Relaxed structures: amorphous Hf58Si30Zr12 oxynitride with 43% N

A learned potential made each cell by melting and quenching, and DFT then relaxed it at 0 K.

A cell of the glass, with its volume free (Hf22N26O35Si11Zr4), relaxed in r2SCAN+rVV10:
98
Lattice="10.7279 0 0 0 10.7279 0 0 0 10.7279" pbc="T T T"
Hf 3.561 3.82 0.049
Hf 9.329 3.734 0.132
Hf 6.735 5.866 0.106
Si 7.758 0.433 0.245
O 5.187 2.25 0.319
O 9.021 10.215 0.38
Hf 1.582 1.433 0.507
Hf 4.784 0.054 0.666
Hf 3.942 7.734 0.831
N 0.873 10.202 0.809
N 8.792 5.883 0.875
Si 6.645 2.433 1.072
Zr 10.591 6.569 1.066
N 1.872 3.156 1.485
N 6.976 0.834 1.729
O 3.255 0.904 1.677
N 7.056 3.939 1.713
N 5.552 6.552 1.703
N 4.947 9.206 1.845
O 4.176 3.938 1.912
O 10.027 3.539 2.243
O 2.314 8.276 2.23
Si 1.091 9.49 2.32
Si 0.899 3.874 2.671
N 1.039 5.569 2.672
N 10.654 8.313 2.872
Hf 3.381 2.483 3.091
Hf 6.006 8.051 3.13
Hf 5.275 5.073 3.167
O 7.986 7.919 3.408
Hf 8.267 3.861 3.46
O 1.28 10.647 3.476
N 5.31 1.803 3.63
Hf 6.815 0.603 3.811
Zr 1.512 7.052 3.85
O 1.497 3.156 4.055
Si 9.41 8.291 4.055
N 4.954 6.826 4.357
N 8.111 2.12 4.461
N 4.058 3.883 4.542
N 6.736 4.694 4.547
O 5.832 9.524 4.609
O 10.078 6.971 4.947
O 9.211 9.506 5.095
O 3.545 0.048 5.193
O 9.467 4.421 5.185
Zr 5.784 2.931 5.418
Hf 1.562 0.14 5.455
O 1.877 5.999 5.592
O 1.406 8.783 5.599
Si 4.946 10.256 5.802
N 6.082 0.814 6.018
Si 9.404 5.845 6.005
Hf 5.955 6.206 5.988
Hf 2.804 3.985 6.103
Zr 9.159 2.506 6.242
N 10.537 0.865 6.423
O 7.982 6.402 6.491
N 2.2 1.998 6.668
O 4.324 5.323 6.78
Hf 1.147 7.365 6.944
O 7.303 3.433 6.984
O 4.548 2.988 7.115
Hf 9.359 9.948 7.109
N 10.435 5.782 7.364
N 4.587 9.793 7.435
Si 6.852 0.493 7.495
O 8.333 1.208 7.617
O 5.48 7.261 7.632
O 10.127 8.191 7.64
N 7.413 9.632 7.654
O 10.61 3.269 7.785
Hf 3.748 1.34 7.884
O 2.139 10.436 7.913
O 2.131 4.849 8.107
O 2.682 7.779 8.204
Hf 0.746 1.467 8.268
Si 0.506 4.679 8.398
Si 3.256 9.333 8.43
O 5.861 1.286 8.558
Hf 4.075 6.044 8.657
Hf 6.62 3.207 8.853
Hf 6.079 8.745 8.909
O 10.453 10.472 8.979
Hf 9.338 6.734 9.077
O 8.014 4.612 9.48
N 2.71 1.99 9.579
N 5.257 4.562 9.605
O 7.525 7.376 9.581
N 10.692 5.109 9.941
O 5.157 7.186 10.031
N 3.885 9.457 10.009
O 10.681 2.197 10.222
N 10.429 7.984 10.297
O 6.578 10.25 10.288
Si 10.414 9.664 10.44
N 7.806 2.126 10.454
O 3.062 5.813 10.605

A cell of the glass, with its volume free (Hf21N26O35Si11Zr5), relaxed in r2SCAN+rVV10:
98
Lattice="10.5137 0 0 0 10.5137 0 0 0 10.5137" pbc="T T T"
O 3.363 0.945 0.291
O 5.732 1.638 0.435
O 8.166 4.348 0.438
O 2.277 6.404 0.588
N 9.676 7.216 0.737
N 0.859 9.325 0.853
O 9.978 1.611 0.982
N 5.768 6.694 1.028
O 0.145 4.465 1.167
N 5.986 9.42 1.195
O 3.462 8.766 1.258
O 4.263 3.965 1.355
Hf 6.183 4.806 1.617
O 8.768 9.67 1.601
Hf 2.325 4.571 1.657
Zr 4.587 0.411 1.846
Hf 9.347 3.258 2.14
Hf 1.673 7.876 2.131
O 7.303 3.006 2.155
Si 7.275 9.756 2.228
Hf 0.108 0.007 2.373
Hf 4.898 7.811 2.568
Hf 8.92 7.468 2.691
O 6.804 0.659 2.83
N 2.176 0.33 2.87
O 7.85 5.72 2.85
O 1.79 3.175 2.979
O 3.852 5.82 3.021
O 1.137 6.021 3.014
N 4.283 1.886 3.349
N 7.25 8.474 3.357
O 9.929 1.589 3.522
Si 2.585 1.87 3.529
N 0.007 8.711 3.482
O 2.859 8.164 3.718
O 4.881 9.643 3.697
N 9.769 4.161 3.875
O 5.863 4.457 3.886
Zr 6.277 2.119 4.085
Si 0.319 5.393 4.263
Si 4.677 5.539 4.436
O 5.434 7.011 4.508
Hf 3.033 9.937 4.597
Hf 7.881 4.938 4.81
O 7.826 2.966 4.981
N 9.658 6.458 5.022
Hf 10.463 2.65 5.136
N 2.055 1.734 5.197
Hf 6.237 8.916 5.175
O 1.176 4.561 5.443
O 7.156 0.166 5.573
Zr 10.396 8.44 5.564
O 5.164 2.172 5.903
N 4.033 5.07 5.925
N 1.589 9.5 6.005
Hf 3.15 3.206 6.309
O 1.306 7.059 6.379
N 4.452 9.117 6.365
O 6.794 5.348 6.457
N 9.573 1.494 6.746
O 9.384 4.101 6.651
O 7.509 8.281 6.669
Hf 0.081 5.667 7.094
Zr 1.114 0.627 7.31
Hf 2.702 8.227 7.263
O 9.743 9.434 7.328
Hf 8.026 0.102 7.4
Si 5.768 2.146 7.45
N 1.627 2.82 7.617
Si 8.977 2.838 7.62
Hf 5.229 5.219 7.662
Si 4.56 10.056 7.832
N 5.879 0.538 8.037
N 7.331 2.683 7.979
N 4.524 3.219 8.04
Si 7.779 7.433 8.047
N 2.946 0.012 8.074
N 9.216 6.611 8.335
O 3.494 6.307 8.521
O 6.378 6.756 8.581
N 0.955 5.284 8.959
N 1.53 8.029 9.049
Si 1.171 3.538 9.071
O 4.412 8.886 9.085
N 9.918 2.993 9.157
O 7.827 8.697 9.195
N 0.548 0.256 9.324
O 8.435 0.839 9.524
Si 2.137 6.468 9.458
Hf 10.087 8.704 9.78
Si 9.96 1.372 9.878
O 5.911 4.086 10.024
Zr 4.123 2.818 10.15
Hf 2.457 9.836 10.091
Hf 7.265 2.593 10.208
Hf 5.961 8.139 10.164
Hf 9.646 5.489 10.251
N 2.193 3.445 10.392

A cell of the glass, with its volume free (Hf22N28O36Si12Zr5), relaxed in r2SCAN+rVV10:
103
Lattice="10.8112 0 0 0 10.8112 0 0 0 10.8112" pbc="T T T"
N 5.95 5.692 0.093
Si 2.814 2.557 0.224
O 4.947 10.794 0.304
O 2.325 1.036 0.558
Hf 8.522 8.537 0.582
O 8.856 10.474 0.712
O 1.402 3.283 0.758
O 2.796 6.348 0.754
N 8.009 4.172 0.85
N 2.552 8.913 0.996
Zr 5.85 3.493 1.219
N 10.417 7.695 1.256
N 3.851 3.252 1.375
N 9.608 1.978 1.468
Hf 9.362 5.681 1.684
Si 6.164 6.418 1.654
Hf 5.726 9.539 1.75
Si 3.263 7.593 1.752
O 0.362 10.669 1.81
Zr 2.479 4.701 1.946
Si 8.403 3.002 2.031
N 7.763 6.916 1.97
N 4.924 7.609 2.079
Hf 0.821 1.744 2.182
O 0.533 5.289 2.161
N 6.943 2.16 2.49
O 5.75 5.122 2.645
Hf 0.776 8.935 2.623
N 7.552 9.434 2.612
Zr 9.007 0.213 2.826
O 2.238 7.451 3.072
O 8.907 4.072 3.215
O 4.854 10.772 3.176
N 2.404 1.18 3.525
O 1.503 3.524 3.687
O 3.109 5.431 3.802
O 9.69 6.375 3.834
O 10.452 1.341 3.908
Hf 8.469 8.111 3.93
N 10.095 9.422 3.947
Si 3.453 10.78 4.073
Hf 0.684 5.473 4.24
Hf 6.122 1.5 4.396
N 2.277 9.581 4.405
Hf 4.934 4.803 4.497
O 7.763 0.492 4.636
Si 2.451 2.479 4.613
O 4.01 3.032 4.702
N 6.623 3.613 5.013
O 7.273 6.493 4.965
Hf 0.7 0.153 5.14
Hf 8.421 4.839 5.068
Hf 3.072 7.581 5.125
O 4.31 0.465 5.454
O 4.83 8.629 5.508
O 10.383 4.545 5.588
N 1.306 6.695 5.793
O 7.992 8.835 5.797
N 1.711 1.874 5.999
N 4.589 6.026 6.088
Hf 6.394 7.728 6.433
O 6.588 1.582 6.564
Si 6.612 3.228 6.689
Hf 8.011 10.791 6.824
O 9.285 1.596 6.855
O 2.745 8.597 6.926
N 0.101 10.071 6.968
Hf 4.216 10.04 7.106
N 8.058 4.026 7.213
O 2.554 4.373 7.264
O 9.721 6.753 7.327
Si 4.086 5.074 7.438
Hf 0.602 5.262 7.365
Hf 0.825 8.093 7.397
N 6.207 9.565 7.519
N 5.217 3.683 7.651
Si 9.304 2.934 7.756
Hf 1.762 2.443 7.937
N 0.049 3.494 8.087
O 2.448 0.326 8.208
N 7.065 6.726 8.318
Si 0.87 10.56 8.393
O 4.93 0.941 8.508
O 4.125 6.056 8.704
Si 8.77 6.975 8.657
N 1.099 6.58 8.81
N 8.059 0.229 8.925
Si 4.823 2.528 8.91
O 0.279 1.066 9.176
O 4.272 9.066 9.168
O 8.709 2.831 9.345
N 3.249 2.8 9.443
O 9.216 8.316 9.437
N 1.212 9.264 9.395
Hf 6.247 10.351 9.442
Zr 7.455 4.579 9.602
Hf 5.48 7.223 9.594
O 9.05 5.821 9.856
O 5.985 2.858 10.055
Hf 9.353 1.115 10.227
Hf 3.052 10.221 10.345
Zr 1.092 7.575 10.52
N 6.555 8.687 10.726

A cell of the glass, with its volume free (Hf22N26O35Si11Zr4), relaxed in r2SCAN+rVV10:
98
Lattice="10.552 0 0 0 10.552 0 0 0 10.552" pbc="T T T"
N 3.046 7.427 0.287
N 1.119 9.23 0.305
N 0.608 6.281 0.445
O 8.053 3.311 0.483
O 2.233 3.399 0.509
Hf 2.979 5.324 0.62
Hf 6.332 4.52 0.724
N 8.022 8.607 0.727
O 4.894 1.056 0.802
O 6.243 6.648 0.951
O 4.945 9.065 1.041
N 9.334 0.71 1.185
O 8.624 6.074 1.486
Hf 2.817 9.042 1.55
O 4.515 4.511 1.739
Si 7.537 7.266 1.695
Si 8.284 9.964 1.749
Si 10.216 5.767 1.798
Si 5.34 10.441 1.899
N 10.23 4.075 1.999
N 1.343 0.994 2.203
Hf 1.416 3.237 2.444
Hf 8.624 2.946 2.489
Si 10.293 0.457 2.636
O 2.249 5.215 2.633
N 6.895 10.545 2.604
N 6.786 3.756 2.653
N 9.455 9.498 3.024
N 3.945 10.393 2.961
Si 2.748 1.006 3.206
O 3.339 2.521 3.184
N 2.38 8 3.279
N 0.043 6.442 3.436
N 7.369 7.519 3.376
Hf 5.073 3.94 3.547
Si 1.802 6.44 3.689
N 9.566 1.442 3.837
O 5.287 5.821 4.207
Hf 9.2 7.859 4.33
O 8.854 4.154 4.461
Si 6.111 7.172 4.48
O 2.024 0.436 4.593
Hf 7.924 0.275 4.683
N 1.001 3.165 4.699
O 5.073 8.419 4.796
Zr 3.16 9.187 4.798
O 6.73 1.973 4.939
N 2.155 5.821 5.26
O 4.469 3.004 5.402
Zr 10.452 5.045 5.456
Hf 0.414 1.281 5.734
O 9.125 9.446 5.698
Zr 2.587 3.685 5.825
O 6.907 7.329 5.931
Hf 7.886 3.353 5.989
N 9.702 6.905 6.183
O 3.959 0.056 6.341
O 8.96 1.457 6.34
Hf 5.367 1.492 6.533
N 6.615 10.377 6.486
O 6.525 4.745 6.565
O 3.089 8.264 6.551
N 0.986 10.141 6.979
O 1.735 2.152 7.08
Zr 5.367 8.625 7.062
O 1.185 4.755 7.219
N 9.124 4.471 7.294
Hf 2.698 6.447 7.347
Hf 7.884 6.236 7.411
Hf 10.302 8.577 7.387
O 6.947 2.408 7.718
O 3.592 3.773 7.756
N 4.701 6.589 7.823
Hf 7.938 0.389 8.01
Hf 2.751 10.477 8.024
Hf 5.319 4.639 8.249
O 4.425 1.299 8.54
N 1.259 7.51 8.528
N 6.747 8.184 8.698
O 4.124 9.157 8.775
O 9.393 1.557 8.908
Hf 0.114 5.664 8.86
N 9.25 9.57 8.939
Hf 1.903 3.17 8.974
N 9.099 6.974 8.954
Hf 8.57 3.338 9.122
O 7.173 4.991 9.159
O 2.271 5.235 9.242
O 1.762 1.125 9.454
O 10.546 3.739 9.525
O 6.762 0.646 9.612
Si 8.23 8.308 9.56
Si 5.406 1.496 9.868
O 5.513 3.121 9.939
Hf 5.017 7.592 9.948
Hf 0.001 0.274 10.093
O 4.746 5.494 10.075
Si 1.395 7.664 10.275

A cell of the glass, with its volume free (Hf22N26O35Si11Zr4), relaxed in r2SCAN+rVV10:
98
Lattice="10.6298 0 0 0 10.6298 0 0 0 10.6298" pbc="T T T"
N 7.708 3.005 0.057
Si 9.405 2.672 0.365
N 10.093 4.239 0.351
O 4.345 10.112 0.418
Hf 9.901 10.304 0.697
Si 3.899 3.307 0.859
N 10.035 8.167 0.881
O 1.305 0.073 0.951
Hf 6.616 4.455 1.117
Hf 7.811 7.467 1.129
Hf 4.109 8.262 1.433
Hf 7.27 1.382 1.595
O 9.326 1.641 1.7
O 2.826 4.08 1.736
O 5.028 2.661 1.848
O 8.105 10.047 1.824
Si 10.246 4.973 1.852
N 1.006 6.067 1.895
O 9.103 6.121 2.182
O 6.519 6.103 2.304
O 5.947 8.532 2.287
O 3.694 6.47 2.403
Si 2.451 5.402 2.59
Si 1.613 10.46 2.594
N 7.28 3.347 2.848
N 2.874 9.368 2.853
O 0.117 9.808 2.905
Hf 10.468 7.727 2.992
O 10.216 3.93 3.079
O 6.266 0.745 3.227
O 1.55 1.316 3.235
Hf 7.082 9.543 3.644
O 8.712 8.224 3.84
Hf 5.438 2.572 3.925
N 2.057 4.921 4.129
Hf 5.681 6.285 4.111
Zr 8.518 3.948 4.302
O 9.88 5.864 4.669
O 1.159 7.793 4.65
O 9.087 0.898 4.886
Hf 0.454 1.27 4.901
N 4.844 4.42 4.875
Hf 2.982 8.939 4.909
Si 0.589 4.866 4.975
O 3.93 7.036 5.01
N 6.446 8.009 5.049
O 4.176 1.686 5.081
N 7.299 5.391 5.229
O 7.102 2.539 5.505
N 0.097 3.299 5.518
N 1.832 10.508 5.587
O 6.855 10.5 5.595
Hf 8.318 7.147 5.691
Hf 3.209 5.391 5.807
O 4.595 9.713 5.902
Si 7.884 1.091 5.982
Si 0.948 7.263 6.259
N 1.187 5.629 6.41
Si 6.104 9.028 6.465
O 10.129 7.921 6.636
Hf 6.028 4.255 6.686
Zr 4.137 0.931 6.917
O 7.782 8.804 7.008
N 2.225 8.056 7.078
Si 0.608 3.062 7.165
N 0.369 1.362 7.279
O 2.259 3.344 7.345
Zr 1.299 9.961 7.494
N 8.275 1.228 7.62
N 4.655 5.554 7.744
N 5.018 2.745 7.787
O 8.024 6.418 7.773
N 5.393 8.264 7.881
O 5.771 0.26 8.024
O 10.299 3.84 8.198
O 7.378 3.991 8.178
Si 9.776 0.903 8.405
N 2.939 10.626 8.417
Hf 9.017 8.27 8.539
Hf 3.447 7.397 8.691
Hf 3.525 3.971 8.79
Zr 6.763 2.014 8.866
N 10.22 9.886 8.863
Hf 6.271 6.603 8.961
O 10.16 6.625 9.145
Hf 8.961 4.918 9.156
O 2.423 5.729 9.42
Hf 5.778 9.523 9.593
N 7.52 8.49 9.925
N 9.891 1.441 9.979
Hf 2.825 0.478 10.318
N 3.198 2.442 10.26
N 4.917 7.557 10.268
O 2.329 8.233 10.355
O 6.592 0.667 10.452
N 7.522 5.852 10.499
O 4.869 4.373 10.613
Hf 0.908 6.884 10.564

A cell of the glass, with its volume free (Hf22N28O36Si12Zr5), relaxed in r2SCAN+rVV10:
103
Lattice="10.776 0 0 0 10.776 0 0 0 10.776" pbc="T T T"
Si 9.685 7.569 0.028
Hf 9.934 4.465 0.159
Hf 4.666 6.125 0.151
O 1.362 0.586 0.347
Hf 1.628 6.256 0.265
Zr 1.771 9.381 0.368
O 3.126 2.414 0.72
N 8.2 3.421 0.699
N 6.884 10.256 0.691
Si 10.753 1.272 0.876
O 8.878 6.274 0.85
O 3.063 7.665 0.938
N 5.87 7.725 0.879
O 3.214 5.057 1.105
N 0.107 8.276 1.13
O 5.84 2.1 1.176
O 0.245 2.852 1.168
N 6.136 5.031 1.153
Zr 4.31 0.967 1.635
N 0.596 5.274 1.704
Hf 2.033 3.625 1.9
Hf 7.218 6.588 2.136
O 8.069 1.229 2.215
O 2.716 9.955 2.233
Hf 6.902 3.306 2.296
O 8.345 8.456 2.312
Hf 4.338 8.571 2.369
N 10.654 0.679 2.464
Hf 7.253 10.124 2.679
N 5.223 10.368 3.091
O 2.968 2.019 3.185
Zr 10.194 8.48 3.21
Si 9.313 1.29 3.325
Si 0.55 5.538 3.366
Hf 1.665 0.414 3.545
O 6.223 7.838 3.506
O 9.704 5.539 3.671
O 0.975 7.053 3.829
N 7.147 4.938 3.862
N 1.387 4.221 4.022
O 6.318 1.859 4.141
N 9.122 2.841 4.065
N 3.808 7.81 4.148
O 4.61 4.452 4.213
O 0.737 9.529 4.241
Si 8.704 4.525 4.422
N 8.903 10.76 4.375
O 9.176 7.795 4.826
Si 5.344 7.774 4.929
O 0.9 1.51 4.986
Hf 5.032 0.357 5.053
Hf 3.041 3.648 5.095
Si 5.887 4.896 5.174
Hf 2.148 8.316 5.213
O 2.953 10.384 5.176
O 5.734 9.197 5.745
Hf 7.532 2.303 5.75
O 3.877 1.895 5.868
Hf 10.614 3.041 5.887
N 5.668 6.438 5.899
Si 9.679 10.721 5.926
N 8.793 4.263 6.095
N 6.066 3.678 6.409
Si 9.527 7.898 6.388
O 3.206 5.036 6.589
O 0.393 7.731 6.565
O 0.456 10.435 6.628
N 6.357 0.833 6.655
N 9.418 1.488 6.703
O 1.74 2.95 6.675
Hf 2.133 0.877 6.765
N 8.944 9.445 6.911
N 3.045 7.932 6.981
O 0.101 4.688 7.315
O 8.898 6.704 7.284
Si 9.281 5.133 7.543
Hf 6.949 9.867 7.498
Hf 4.253 6.438 7.555
Hf 5.12 2.326 7.696
N 3.804 0.364 8.108
Zr 2.01 4.344 8.334
Hf 1.402 7.819 8.354
Hf 10.047 0.177 8.619
O 1.114 1.292 8.554
N 3.552 3.092 8.76
O 7.911 0.156 8.886
N 8.803 4.636 9.08
N 5.741 9.048 9.083
O 5.595 5.705 9.192
N 2.81 6.192 9.173
Si 4.213 9.887 9.23
O 6.478 2.513 9.269
O 0.398 9.417 9.28
O 2.842 8.93 9.402
Hf 2.768 1.487 9.738
N 0.037 6.792 9.745
Hf 7.004 4.327 9.928
O 1.075 4.263 10.105
O 8.291 8.298 10.195
N 9.651 1.053 10.447
Si 6.72 8.826 10.563
Zr 7.618 1.253 10.657
N 3.972 10.692 10.727
